Relaxed surfaces of Ni21B6Mg2 (Fm-3m)

Miller indices refer to the conventional cell with roughly a = 10.4 Å. A slab's termination, or an adsorbate's site, needn't be the most stable one. Unless it was free, the lattice is the bulk crystal's, which may come from another functional.

A (111) slab (12 B, 4 Mg and 42 Ni atoms), relaxed in RPBE with the first 41 atoms held:
58
Lattice="7.512 0 0 -3.756 6.5056 0 0 0 25.6293" pbc="T T F"
Ni 2.485 0.008 6.009
Ni 5.027 0.008 6.009
Ni 1.25 2.148 6.009
Ni 6.262 2.148 6.009
Ni 3.756 2.169 5.982
Ni 2.521 4.349 6.009
Ni 4.991 4.349 6.009
Ni 0 0 6.724
Mg 0 4.337 7.107
B 1.687 0.974 7.591
B 5.825 0.974 7.591
B 3.756 4.558 7.591
Ni 3.756 0.703 8.009
Ni 2.487 2.901 8.009
Ni 5.025 2.901 8.009
Ni 0 2.017 8.267
Ni -2.009 5.497 8.267
Ni 2.009 5.497 8.267
Ni 1.722 0.994 9.68
Ni 5.79 0.994 9.68
Ni 3.756 4.517 9.68
Ni -1.267 3.606 9.975
Ni 1.267 3.606 9.975
Ni 0 5.8 9.975
B 0 1.972 10.371
B -2.049 5.52 10.371
B 2.049 5.52 10.371
Mg 3.756 2.169 10.51
Ni 0 0 11.086
Ni 2.489 0.025 12.044
Ni 5.023 0.025 12.044
Ni 1.267 2.143 12.044
Ni 6.245 2.143 12.044
Ni 0 4.337 12.044
Ni 2.533 4.337 12.044
Ni 4.979 4.337 12.044
Ni 3.756 2.169 13.002
Mg 0 0 13.577
B 3.756 0.197 13.716
B 2.049 3.154 13.716
B 5.463 3.154 13.716
Ni 0 2.875 14.124
Ni -1.267 5.068 14.124
Ni 1.267 5.068 14.124
Ni 2.029 1.172 14.397
Ni 5.483 1.172 14.397
Ni 3.756 4.163 14.397
Ni 3.756 0.147 15.804
Ni 2.006 3.179 15.804
Ni 5.506 3.179 15.804
Ni 0 1.449 16.149
Ni -2.501 5.781 16.149
Ni 2.501 5.781 16.149
B 2.088 1.206 16.425
B 5.424 1.206 16.425
B 3.756 4.094 16.425
Mg 0 4.337 16.741
Ni 3.756 2.169 17.14

A (111) slab with H added as an adsorbate (12 B, 1 H, 4 Mg and 42 Ni atoms), relaxed in RPBE with the first 40 atoms held:
59
Lattice="7.512 0 0 -3.756 6.5056 0 0 0 25.6293" pbc="T T F"
Ni 3.756 2.169 5.994
Mg 0 4.337 6.393
B 2.088 1.205 6.707
B 5.424 1.205 6.707
B 3.756 4.095 6.707
Ni 0 1.45 6.986
Ni -2.5 5.781 6.986
Ni 2.5 5.781 6.986
Ni 3.756 0.147 7.328
Ni 2.005 3.179 7.328
Ni 5.507 3.179 7.328
Ni 2.029 1.171 8.734
Ni 5.483 1.171 8.734
Ni 3.756 4.163 8.734
Ni 0 2.874 9.017
Ni -1.267 5.068 9.017
Ni 1.267 5.068 9.017
B 3.756 0.197 9.413
B 2.049 3.154 9.413
B 5.463 3.154 9.413
Mg 0 0 9.552
Ni 3.756 2.169 10.128
Ni 2.489 0.025 11.086
Ni 5.023 0.025 11.086
Ni 1.267 2.143 11.086
Ni 6.245 2.143 11.086
Ni 0 4.337 11.086
Ni 2.533 4.337 11.086
Ni 4.979 4.337 11.086
Ni 0 0 12.044
Mg 3.756 2.169 12.619
B 0 1.972 12.758
B -2.049 5.52 12.758
B 2.049 5.52 12.758
Ni -1.267 3.606 13.154
Ni 1.267 3.606 13.154
Ni 0 5.8 13.154
Ni 1.722 0.994 13.45
Ni 5.79 0.994 13.45
Ni 3.756 4.517 13.45
Ni 0 2.019 14.864
Ni -2.008 5.5 14.867
Ni 2.008 5.5 14.867
Ni 3.756 0.709 15.11
Ni 2.49 2.898 15.122
Ni 5.022 2.898 15.122
B 1.684 0.972 15.538
B 5.828 0.972 15.538
B 3.756 4.558 15.534
Mg 0 4.346 16.021
Ni 3.756 6.499 16.408
Ni -1.235 2.158 17.11
Ni 1.235 2.158 17.11
Ni 2.526 4.341 17.117
Ni 4.986 4.341 17.117
Ni -1.28 6.503 17.143
Ni 1.28 6.503 17.143
Ni 3.756 2.163 17.189
H 3.756 0.674 18.061

A (111) slab with H added as an adsorbate (12 B, 1 H, 4 Mg and 42 Ni atoms), relaxed in RPBE with the first 41 atoms held:
59
Lattice="7.512 0 0 -3.756 6.5056 0 0 0 25.6293" pbc="T T F"
Ni 2.485 0.008 6.009
Ni 5.027 0.008 6.009
Ni 1.25 2.148 6.009
Ni 6.262 2.148 6.009
Ni 3.756 2.169 5.982
Ni 2.521 4.349 6.009
Ni 4.991 4.349 6.009
Ni 0 0 6.724
Mg 0 4.337 7.107
B 1.687 0.974 7.591
B 5.825 0.974 7.591
B 3.756 4.558 7.591
Ni 3.756 0.703 8.009
Ni 2.487 2.901 8.009
Ni 5.025 2.901 8.009
Ni 0 2.017 8.267
Ni -2.009 5.497 8.267
Ni 2.009 5.497 8.267
Ni 1.722 0.994 9.68
Ni 5.79 0.994 9.68
Ni 3.756 4.517 9.68
Ni -1.267 3.606 9.975
Ni 1.267 3.606 9.975
Ni 0 5.8 9.975
B 0 1.972 10.371
B -2.049 5.52 10.371
B 2.049 5.52 10.371
Mg 3.756 2.169 10.51
Ni 0 0 11.086
Ni 2.489 0.025 12.044
Ni 5.023 0.025 12.044
Ni 1.267 2.143 12.044
Ni 6.245 2.143 12.044
Ni 0 4.337 12.044
Ni 2.533 4.337 12.044
Ni 4.979 4.337 12.044
Ni 3.756 2.169 13.002
Mg 0 0 13.577
B 3.756 0.197 13.716
B 2.049 3.154 13.716
B 5.463 3.154 13.716
Ni 0 2.863 14.128
Ni -1.277 5.074 14.128
Ni 1.277 5.074 14.128
Ni 2.036 1.176 14.391
Ni 5.476 1.176 14.391
Ni 3.756 4.155 14.391
Ni 3.756 0.14 15.797
Ni 1.999 3.183 15.797
Ni 5.513 3.183 15.797
Ni 0 1.453 16.205
Ni -2.497 5.779 16.204
Ni 2.497 5.779 16.204
B 2.109 1.217 16.41
B 5.403 1.217 16.41
B 3.756 4.071 16.41
Mg 0 4.337 16.748
H 0 0 17.09
Ni 3.756 2.169 17.138

A (111) slab with H added as an adsorbate (12 B, 1 H, 4 Mg and 42 Ni atoms), relaxed in RPBE with the first 40 atoms held:
59
Lattice="7.512 0 0 -3.756 6.5056 0 0 0 25.6293" pbc="T T F"
Ni 3.756 2.169 5.994
Mg 0 4.337 6.393
B 2.088 1.205 6.707
B 5.424 1.205 6.707
B 3.756 4.095 6.707
Ni 0 1.45 6.986
Ni -2.5 5.781 6.986
Ni 2.5 5.781 6.986
Ni 3.756 0.147 7.328
Ni 2.005 3.179 7.328
Ni 5.507 3.179 7.328
Ni 2.029 1.171 8.734
Ni 5.483 1.171 8.734
Ni 3.756 4.163 8.734
Ni 0 2.874 9.017
Ni -1.267 5.068 9.017
Ni 1.267 5.068 9.017
B 3.756 0.197 9.413
B 2.049 3.154 9.413
B 5.463 3.154 9.413
Mg 0 0 9.552
Ni 3.756 2.169 10.128
Ni 2.489 0.025 11.086
Ni 5.023 0.025 11.086
Ni 1.267 2.143 11.086
Ni 6.245 2.143 11.086
Ni 0 4.337 11.086
Ni 2.533 4.337 11.086
Ni 4.979 4.337 11.086
Ni 0 0 12.044
Mg 3.756 2.169 12.619
B 0 1.972 12.758
B -2.049 5.52 12.758
B 2.049 5.52 12.758
Ni -1.267 3.606 13.154
Ni 1.267 3.606 13.154
Ni 0 5.8 13.154
Ni 1.722 0.994 13.45
Ni 5.79 0.994 13.45
Ni 3.756 4.517 13.45
Ni 0 2.006 14.856
Ni -2.028 5.507 14.871
Ni 2.028 5.507 14.871
Ni 3.756 0.7 15.114
Ni 2.486 2.897 15.122
Ni 5.026 2.897 15.122
B 1.698 0.98 15.538
B 5.814 0.98 15.538
B 3.756 4.564 15.549
Mg 0 4.327 15.999
Ni 0 0.016 16.469
Ni 1.261 2.143 17.143
Ni 6.251 2.143 17.143
Ni 3.756 2.164 17.142
Ni 2.52 4.341 17.125
Ni 4.992 4.341 17.125
Ni -1.25 6.495 17.113
Ni 1.25 6.495 17.113
H 0 1.232 17.801

A (111) slab with H added as an adsorbate (12 B, 1 H, 4 Mg and 42 Ni atoms), relaxed in RPBE with the first 40 atoms held:
59
Lattice="7.512 0 0 -3.756 6.5056 0 0 0 25.6293" pbc="T T F"
Ni 3.756 2.169 5.994
Mg 0 4.337 6.393
B 2.088 1.205 6.707
B 5.424 1.205 6.707
B 3.756 4.095 6.707
Ni 0 1.45 6.986
Ni -2.5 5.781 6.986
Ni 2.5 5.781 6.986
Ni 3.756 0.147 7.328
Ni 2.005 3.179 7.328
Ni 5.507 3.179 7.328
Ni 2.029 1.171 8.734
Ni 5.483 1.171 8.734
Ni 3.756 4.163 8.734
Ni 0 2.874 9.017
Ni -1.267 5.068 9.017
Ni 1.267 5.068 9.017
B 3.756 0.197 9.413
B 2.049 3.154 9.413
B 5.463 3.154 9.413
Mg 0 0 9.552
Ni 3.756 2.169 10.128
Ni 2.489 0.025 11.086
Ni 5.023 0.025 11.086
Ni 1.267 2.143 11.086
Ni 6.245 2.143 11.086
Ni 0 4.337 11.086
Ni 2.533 4.337 11.086
Ni 4.979 4.337 11.086
Ni 0 0 12.044
Mg 3.756 2.169 12.619
B 0 1.972 12.758
B -2.049 5.52 12.758
B 2.049 5.52 12.758
Ni -1.267 3.606 13.154
Ni 1.267 3.606 13.154
Ni 0 5.8 13.154
Ni 1.722 0.994 13.45
Ni 5.79 0.994 13.45
Ni 3.756 4.517 13.45
Ni 0 1.995 14.866
Ni -2.028 5.508 14.866
Ni 2.028 5.508 14.866
Ni 3.756 0.697 15.125
Ni 2.481 2.905 15.125
Ni 5.031 2.905 15.125
B 1.703 0.983 15.543
B 5.809 0.983 15.543
B 3.756 4.539 15.543
Mg 0 4.337 16.006
Ni 0 0 16.474
Ni 2.49 0.009 17.132
Ni 5.022 0.009 17.132
Ni 1.253 2.152 17.132
Ni 3.756 2.169 17.149
Ni 6.259 2.152 17.132
Ni 2.519 4.344 17.132
Ni 4.993 4.344 17.132
H 0 0 17.979

A (111) slab with OH added as an adsorbate (12 B, 1 H, 4 Mg, 42 Ni and 1 O atoms), relaxed in RPBE with the first 40 atoms held:
60
Lattice="7.512 0 0 -3.756 6.5056 0 0 0 25.6293" pbc="T T F"
Ni 3.756 2.169 5.994
Mg 0 4.337 6.393
B 2.088 1.205 6.707
B 5.424 1.205 6.707
B 3.756 4.095 6.707
Ni 0 1.45 6.986
Ni -2.5 5.781 6.986
Ni 2.5 5.781 6.986
Ni 3.756 0.147 7.328
Ni 2.005 3.179 7.328
Ni 5.507 3.179 7.328
Ni 2.029 1.171 8.734
Ni 5.483 1.171 8.734
Ni 3.756 4.163 8.734
Ni 0 2.874 9.017
Ni -1.267 5.068 9.017
Ni 1.267 5.068 9.017
B 3.756 0.197 9.413
B 2.049 3.154 9.413
B 5.463 3.154 9.413
Mg 0 0 9.552
Ni 3.756 2.169 10.128
Ni 2.489 0.025 11.086
Ni 5.023 0.025 11.086
Ni 1.267 2.143 11.086
Ni 6.245 2.143 11.086
Ni 0 4.337 11.086
Ni 2.533 4.337 11.086
Ni 4.979 4.337 11.086
Ni 0 0 12.044
Mg 3.756 2.169 12.619
B 0 1.972 12.758
B -2.049 5.52 12.758
B 2.049 5.52 12.758
Ni -1.267 3.606 13.154
Ni 1.267 3.606 13.154
Ni 0 5.8 13.154
Ni 1.722 0.994 13.45
Ni 5.79 0.994 13.45
Ni 3.756 4.517 13.45
Ni 0 2.009 14.863
Ni -2.009 5.503 14.852
Ni 2.009 5.503 14.852
Ni 3.756 0.705 15.111
Ni 2.475 2.888 15.146
Ni 5.037 2.888 15.146
B 1.689 0.984 15.549
B 5.823 0.984 15.549
B 3.756 4.563 15.526
Mg 0 4.348 15.951
Ni 3.756 6.496 16.357
Ni 3.756 2.164 17.144
Ni 2.534 4.375 17.111
Ni 4.977 4.375 17.111
Ni -1.259 6.499 17.101
Ni 1.259 6.499 17.101
Ni -1.259 2.191 17.18
Ni 1.258 2.19 17.18
O 0 2.281 18.634
H -0.001 1.44 19.124

A (111) slab with OH added as an adsorbate (12 B, 1 H, 4 Mg, 42 Ni and 1 O atoms), relaxed in RPBE with the first 41 atoms held:
60
Lattice="7.512 0 0 -3.756 6.5056 0 0 0 25.6293" pbc="T T F"
Ni 2.485 0.008 6.009
Ni 5.027 0.008 6.009
Ni 1.25 2.148 6.009
Ni 6.262 2.148 6.009
Ni 3.756 2.169 5.982
Ni 2.521 4.349 6.009
Ni 4.991 4.349 6.009
Ni 0 0 6.724
Mg 0 4.337 7.107
B 1.687 0.974 7.591
B 5.825 0.974 7.591
B 3.756 4.558 7.591
Ni 3.756 0.703 8.009
Ni 2.487 2.901 8.009
Ni 5.025 2.901 8.009
Ni 0 2.017 8.267
Ni -2.009 5.497 8.267
Ni 2.009 5.497 8.267
Ni 1.722 0.994 9.68
Ni 5.79 0.994 9.68
Ni 3.756 4.517 9.68
Ni -1.267 3.606 9.975
Ni 1.267 3.606 9.975
Ni 0 5.8 9.975
B 0 1.972 10.371
B -2.049 5.52 10.371
B 2.049 5.52 10.371
Mg 3.756 2.169 10.51
Ni 0 0 11.086
Ni 2.489 0.025 12.044
Ni 5.023 0.025 12.044
Ni 1.267 2.143 12.044
Ni 6.245 2.143 12.044
Ni 0 4.337 12.044
Ni 2.533 4.337 12.044
Ni 4.979 4.337 12.044
Ni 3.756 2.169 13.002
Mg 0 0 13.577
B 3.756 0.197 13.716
B 2.049 3.154 13.716
B 5.463 3.154 13.716
Ni 0.01 2.882 14.125
Ni -1.253 5.073 14.127
Ni 1.271 5.069 14.124
Ni 5.483 1.171 14.371
Ni 3.76 4.166 14.366
Ni 2.032 1.17 14.451
Ni 3.767 0.208 15.817
Ni 2.072 3.158 15.805
Ni 5.484 3.167 15.79
Ni -0.011 1.442 16.096
Ni -2.507 5.782 16.099
Ni 2.496 5.777 16.135
B 5.461 1.208 16.4
B 3.783 4.133 16.397
Mg 0.022 4.333 16.615
B 2.003 1.179 16.711
Ni 3.868 2.236 17.246
O 2.252 1.372 18.166
H 2.46 0.52 18.591

A (111) slab with OH added as an adsorbate (12 B, 1 H, 4 Mg, 42 Ni and 1 O atoms), relaxed in RPBE with the first 41 atoms held:
60
Lattice="7.512 0 0 -3.756 6.5056 0 0 0 25.6293" pbc="T T F"
Ni 2.485 0.008 6.009
Ni 5.027 0.008 6.009
Ni 1.25 2.148 6.009
Ni 6.262 2.148 6.009
Ni 3.756 2.169 5.982
Ni 2.521 4.349 6.009
Ni 4.991 4.349 6.009
Ni 0 0 6.724
Mg 0 4.337 7.107
B 1.687 0.974 7.591
B 5.825 0.974 7.591
B 3.756 4.558 7.591
Ni 3.756 0.703 8.009
Ni 2.487 2.901 8.009
Ni 5.025 2.901 8.009
Ni 0 2.017 8.267
Ni -2.009 5.497 8.267
Ni 2.009 5.497 8.267
Ni 1.722 0.994 9.68
Ni 5.79 0.994 9.68
Ni 3.756 4.517 9.68
Ni -1.267 3.606 9.975
Ni 1.267 3.606 9.975
Ni 0 5.8 9.975
B 0 1.972 10.371
B -2.049 5.52 10.371
B 2.049 5.52 10.371
Mg 3.756 2.169 10.51
Ni 0 0 11.086
Ni 2.489 0.025 12.044
Ni 5.023 0.025 12.044
Ni 1.267 2.143 12.044
Ni 6.245 2.143 12.044
Ni 0 4.337 12.044
Ni 2.533 4.337 12.044
Ni 4.979 4.337 12.044
Ni 3.756 2.169 13.002
Mg 0 0 13.577
B 3.756 0.197 13.716
B 2.049 3.154 13.716
B 5.463 3.154 13.716
Ni 0 2.875 14.115
Ni -1.266 5.068 14.115
Ni 1.266 5.068 14.115
Ni 2.039 1.177 14.404
Ni 5.473 1.176 14.403
Ni 3.755 4.152 14.402
Ni 3.757 0.071 15.809
Ni 1.939 3.218 15.806
Ni 5.571 3.217 15.803
Ni 0.001 1.439 16.124
Ni -2.506 5.784 16.127
Ni 2.509 5.785 16.126
B 2.096 1.21 16.406
B 5.418 1.212 16.406
B 3.759 4.087 16.405
Ni 3.756 2.171 17.083
Mg -0.01 4.338 17.36
O -0.005 4.171 19.194
H 0.349 4.721 19.902
